Relaxed structures: Pb(111) on HfO2(101) (tetragonal zirconia structure)

The metal film is strained to fit the substrate, and the learned potential PET-MAD placed it. DFT then relaxed the substrate's upper half and the film's two nearest planes, with the rest of the film rigid.

The substrate's slab alone (36 Hf and 72 O atoms), relaxed in r2SCAN+rVV10:
108
Lattice="-6.2853 10.7058 0 -6.2853 -10.7058 0 0 0 30.3464" pbc="T T F"
O -7.322 -5.54 5.5
O -7.322 -1.971 5.5
O -7.322 1.598 5.5
O -1.037 1.598 5.5
O -7.322 5.166 5.5
O -7.322 8.735 5.5
O -4.501 -7.182 5.749
O -4.501 -3.613 5.749
O -10.786 -0.045 5.749
O -4.501 -0.045 5.749
O -4.501 3.524 5.749
O -4.501 7.093 5.749
Hf -5.469 -8.986 6.359
Hf -5.469 -5.418 6.359
Hf -8.534 -3.506 6.448
Hf -2.248 -3.506 6.448
Hf -5.469 -1.849 6.359
Hf -8.534 0.063 6.448
Hf -2.248 0.063 6.448
Hf -5.469 1.719 6.359
Hf -8.534 3.631 6.448
Hf -2.248 3.631 6.448
Hf -5.469 5.288 6.359
Hf -5.469 8.857 6.359
O -9.366 -5.347 7.045
O -9.366 -1.778 7.045
O -3.081 -1.778 7.045
O -9.366 1.79 7.045
O -3.081 1.79 7.045
O -9.366 5.359 7.045
O -6.664 -7.262 7.266
O -6.664 -3.693 7.266
O -6.664 -0.125 7.266
O -0.379 -0.125 7.266
O -6.664 3.444 7.266
O -6.664 7.013 7.266
O -5.237 -5.47 8.417
O -5.237 -1.901 8.417
O -11.522 1.667 8.417
O -5.237 1.667 8.417
O -5.237 5.236 8.417
O -5.237 8.805 8.417
O -8.788 -3.569 8.719
O -2.503 -3.569 8.719
O -8.788 0 8.719
O -2.503 0 8.719
O -8.788 3.569 8.719
O -2.503 3.569 8.719
Hf -6.492 -7.137 9.303
Hf -3.349 -5.353 9.303
Hf -6.492 -3.569 9.303
Hf -9.635 -1.784 9.303
Hf -3.349 -1.784 9.303
Hf -6.492 0 9.303
Hf -0.207 0 9.303
Hf -9.635 1.784 9.303
Hf -3.349 1.784 9.303
Hf -6.492 3.569 9.303
Hf -3.35 5.353 9.303
Hf -6.492 7.137 9.303
O -7.379 -5.36 9.903
O -7.376 -1.791 9.907
O -1.092 -1.79 9.912
O -7.379 1.774 9.906
O -1.093 1.773 9.905
O -7.379 5.347 9.898
O -4.61 -7.247 10.184
O -4.612 -3.676 10.183
O -10.893 -0.106 10.182
O -4.607 -0.103 10.184
O -4.607 3.463 10.181
O -4.613 7.034 10.183
O -3.203 -5.454 11.339
O -9.485 -1.889 11.344
O -3.203 -1.891 11.343
O -9.485 1.679 11.346
O -3.198 1.688 11.347
O -3.207 5.259 11.34
O -6.752 3.565 11.538
O -6.76 -7.148 11.551
O -6.755 -3.577 11.566
O -6.748 -0.007 11.559
O -0.46 -0.007 11.555
O -6.761 7.126 11.56
Hf -7.607 -1.751 12.15
Hf -1.323 -1.753 12.141
Hf -7.601 1.825 12.141
Hf -1.316 1.808 12.14
Hf -4.38 -7.194 12.247
Hf -7.619 -5.329 12.158
Hf -4.393 -3.631 12.246
Hf -10.668 -0.06 12.246
Hf -4.39 -0.055 12.245
Hf -4.384 3.52 12.245
Hf -7.614 5.384 12.156
Hf -4.388 7.079 12.247
O -5.344 -8.964 12.869
O -5.35 -5.402 12.867
O -5.348 -1.825 12.868
O -5.35 1.747 12.865
O -5.358 5.31 12.868
O -5.351 8.878 12.864
O -8.809 -3.714 13.092
O -2.522 -3.719 13.091
O -8.799 -0.145 13.088
O -2.51 -0.137 13.079
O -8.781 3.448 13.079
O -2.519 3.46 13.089

The substrate's slab alone (36 Hf and 72 O atoms), relaxed in r2SCAN+rVV10:
108
Lattice="-6.2853 10.7058 0 -6.2853 -10.7058 0 0 0 30.3464" pbc="T T F"
O -7.322 -5.54 5.5
O -7.322 -1.971 5.5
O -7.322 1.598 5.5
O -1.037 1.598 5.5
O -7.322 5.166 5.5
O -7.322 8.735 5.5
O -4.501 -7.182 5.749
O -4.501 -3.613 5.749
O -10.786 -0.045 5.749
O -4.501 -0.045 5.749
O -4.501 3.524 5.749
O -4.501 7.093 5.749
Hf -5.469 -8.986 6.359
Hf -5.469 -5.418 6.359
Hf -8.534 -3.506 6.448
Hf -2.248 -3.506 6.448
Hf -5.469 -1.849 6.359
Hf -8.534 0.063 6.448
Hf -2.248 0.063 6.448
Hf -5.469 1.719 6.359
Hf -8.534 3.631 6.448
Hf -2.248 3.631 6.448
Hf -5.469 5.288 6.359
Hf -5.469 8.857 6.359
O -9.366 -5.347 7.045
O -9.366 -1.778 7.045
O -3.081 -1.778 7.045
O -9.366 1.79 7.045
O -3.081 1.79 7.045
O -9.366 5.359 7.045
O -6.664 -7.262 7.266
O -6.664 -3.693 7.266
O -6.664 -0.125 7.266
O -0.379 -0.125 7.266
O -6.664 3.444 7.266
O -6.664 7.013 7.266
O -5.237 -5.47 8.417
O -5.237 -1.901 8.417
O -11.522 1.667 8.417
O -5.237 1.667 8.417
O -5.237 5.236 8.417
O -5.237 8.805 8.417
O -8.788 -3.569 8.719
O -2.503 -3.569 8.719
O -8.788 0 8.719
O -2.503 0 8.719
O -8.788 3.569 8.719
O -2.503 3.569 8.719
Hf -6.492 -7.137 9.303
Hf -3.349 -5.353 9.303
Hf -6.492 -3.569 9.303
Hf -9.635 -1.784 9.303
Hf -3.349 -1.784 9.303
Hf -6.492 0 9.303
Hf -0.207 0 9.303
Hf -9.635 1.784 9.303
Hf -3.349 1.784 9.303
Hf -6.492 3.569 9.303
Hf -3.35 5.353 9.303
Hf -6.492 7.137 9.303
O -7.376 -5.357 9.901
O -7.376 -1.789 9.901
O -1.091 -1.789 9.901
O -7.376 1.78 9.901
O -1.091 1.78 9.901
O -7.376 5.349 9.901
O -4.611 -7.254 10.186
O -4.611 -3.685 10.186
O -10.897 -0.117 10.186
O -4.611 -0.117 10.186
O -4.611 3.452 10.186
O -4.611 7.021 10.186
O -9.482 -1.906 11.343
O -3.196 -1.906 11.343
O -9.482 1.662 11.343
O -3.196 1.662 11.343
O -9.482 5.231 11.343
O -3.196 5.231 11.343
O -6.76 -7.138 11.558
O -6.76 -3.57 11.558
O -6.76 -0.001 11.558
O -0.474 -0.001 11.558
O -6.76 3.568 11.558
O -6.76 7.136 11.558
Hf -4.387 -7.2 12.246
Hf -7.607 -5.303 12.152
Hf -4.387 -3.631 12.246
Hf -7.607 -1.734 12.152
Hf -1.322 -1.734 12.152
Hf -10.673 -0.062 12.246
Hf -4.387 -0.062 12.246
Hf -7.607 1.834 12.152
Hf -1.322 1.835 12.152
Hf -4.387 3.506 12.246
Hf -7.607 5.403 12.152
Hf -4.387 7.075 12.246
O -5.352 -8.967 12.861
O -5.352 -5.398 12.861
O -5.352 -1.83 12.861
O -5.352 1.739 12.861
O -5.352 5.308 12.861
O -5.352 8.876 12.861
O -8.81 -3.742 13.096
O -2.524 -3.742 13.096
O -8.81 -0.173 13.096
O -2.524 -0.173 13.096
O -8.81 3.395 13.096
O -2.524 3.396 13.096

The strained film alone (52 Pb atoms), relaxed in r2SCAN+rVV10:
52
Lattice="-6.2853 10.7058 0 -6.2853 -10.7058 0 0 0 30.3464" pbc="T T F"
Pb -6.489 -8.971 15.215
Pb -5.523 -5.677 15.215
Pb -7.94 -3.206 15.215
Pb -4.556 -2.382 15.215
Pb -1.171 -1.559 15.215
Pb -10.357 -0.735 15.215
Pb -6.973 0.088 15.215
Pb -3.589 0.912 15.215
Pb -9.39 2.559 15.215
Pb -6.006 3.382 15.215
Pb -2.622 4.206 15.215
Pb -8.424 5.853 15.215
Pb -5.039 6.676 15.215
Pb -5.017 -7.62 17.984
Pb -7.434 -5.15 17.984
Pb -4.05 -4.326 17.984
Pb -9.852 -2.679 17.984
Pb -6.468 -1.856 17.984
Pb -3.083 -1.032 17.984
Pb -12.269 -0.209 17.984
Pb -8.885 0.615 17.984
Pb -5.501 1.438 17.984
Pb -2.116 2.262 17.984
Pb -7.918 3.909 17.984
Pb -4.534 4.733 17.984
Pb -6.951 7.203 17.984
Pb -6.948 -7.08 20.985
Pb -9.365 -4.609 20.985
Pb -5.981 -3.786 20.985
Pb -2.596 -2.962 20.985
Pb -8.398 -1.315 20.985
Pb -5.014 -0.492 20.985
Pb -1.629 0.332 20.985
Pb -10.815 1.155 20.985
Pb -7.431 1.979 20.985
Pb -4.047 2.802 20.985
Pb -9.848 4.449 20.985
Pb -6.464 5.273 20.985
Pb -5.497 8.567 20.985
Pb -6.464 -9.002 23.845
Pb -5.497 -5.707 23.845
Pb -7.915 -3.237 23.845
Pb -4.53 -2.413 23.845
Pb -1.146 -1.59 23.845
Pb -10.332 -0.766 23.845
Pb -6.948 0.057 23.845
Pb -3.563 0.881 23.845
Pb -9.365 2.528 23.845
Pb -5.981 3.351 23.845
Pb -2.596 4.175 23.845
Pb -8.398 5.822 23.845
Pb -5.014 6.645 23.845
